Relaxed structures: Cmcm YSi(111) on P63/mmc Ti(10-11)

1 cell of YSi(111) on 2 of Ti(10-11), with [1-10] along [2-1-1-3]; the film is strained by +2.4% and −3.4% in the plane and +0.6% along its normal. The learned potential PET-MAD placed the film on the substrate, for up to three pairs of terminations. DFT then relaxed up to 6 Å on each side of the interface, with the rest of the substrate held and the rest of the film rigid, and the same atoms of each slab alone.

The interface (10 Si, 24 Ti and 10 Y atoms), relaxed in r2SCAN+rVV10:
44
Lattice="1.465 5.2863 0 -5.86 0 0 0 0 38.4" pbc="T T F"
Ti -2.938 5.172 6.59
Ti -0.008 5.172 6.59
Ti -4.406 2.736 6.976
Ti -1.476 2.736 6.976
Ti -2.929 1.008 8.617
Ti 0.001 1.008 8.617
Ti -2.934 3.883 9.049
Ti -0.004 3.883 9.049
Ti -4.396 2.244 10.883
Ti -1.466 2.244 10.883
Ti -4.395 5.09 11.252
Ti -1.465 5.09 11.252
Ti -2.93 3.461 13.107
Ti 0 3.461 13.107
Ti -4.381 1.016 13.478
Ti -1.484 1.018 13.463
Ti -4.417 4.686 15.282
Ti -1.436 4.662 15.406
Ti -0.008 2.232 15.636
Ti -2.945 2.26 15.712
Ti -4.451 0.557 17.462
Ti -1.42 0.665 17.549
Ti -4.496 3.377 17.736
Ti -1.544 3.578 18.176
Si -0.008 1.92 19.655
Y -2.949 1.276 20.134
Y -4.354 4.418 20.585
Si -1.397 3.737 20.837
Si -2.718 2.627 22.636
Y 0.238 1.973 22.753
Y -1.134 5.092 23.414
Si -4.063 4.469 23.579
Si 0.51 3.323 25.381
Y -2.396 2.684 25.557
Y -5.241 0.527 26.183
Si -0.818 5.173 26.356
Si -2.09 4.034 28.141
Y 0.851 3.398 28.315
Y -1.981 1.239 28.928
Si -4.901 0.591 29.107
Y -1.742 4.073 31.047
Si 1.155 4.778 30.984
Y -4.657 1.9 31.666
Si -1.765 1.263 31.885

The strained slab of Cmcm YSi(111) alone (10 Si and 10 Y atoms), relaxed in r2SCAN+rVV10:
20
Lattice="1.465 5.2863 0 -5.86 0 0 0 0 25.6" pbc="T T F"
Si -0.026 1.959 6.764
Y -2.959 1.29 6.983
Y -4.408 4.408 7.609
Si -1.467 3.707 7.653
Si -2.733 2.591 9.552
Y 0.216 1.948 9.713
Y -1.159 5.072 10.331
Si -4.078 4.448 10.509
Si 0.505 3.308 12.31
Y -2.401 2.669 12.486
Y -5.246 0.512 13.113
Si -0.823 5.158 13.285
Si -2.095 4.019 15.07
Y 0.846 3.382 15.245
Y -1.986 1.224 15.857
Si -4.906 0.576 16.036
Si 1.15 4.762 17.913
Y -1.747 4.058 17.976
Y -4.662 1.884 18.595
Si -1.77 1.248 18.814
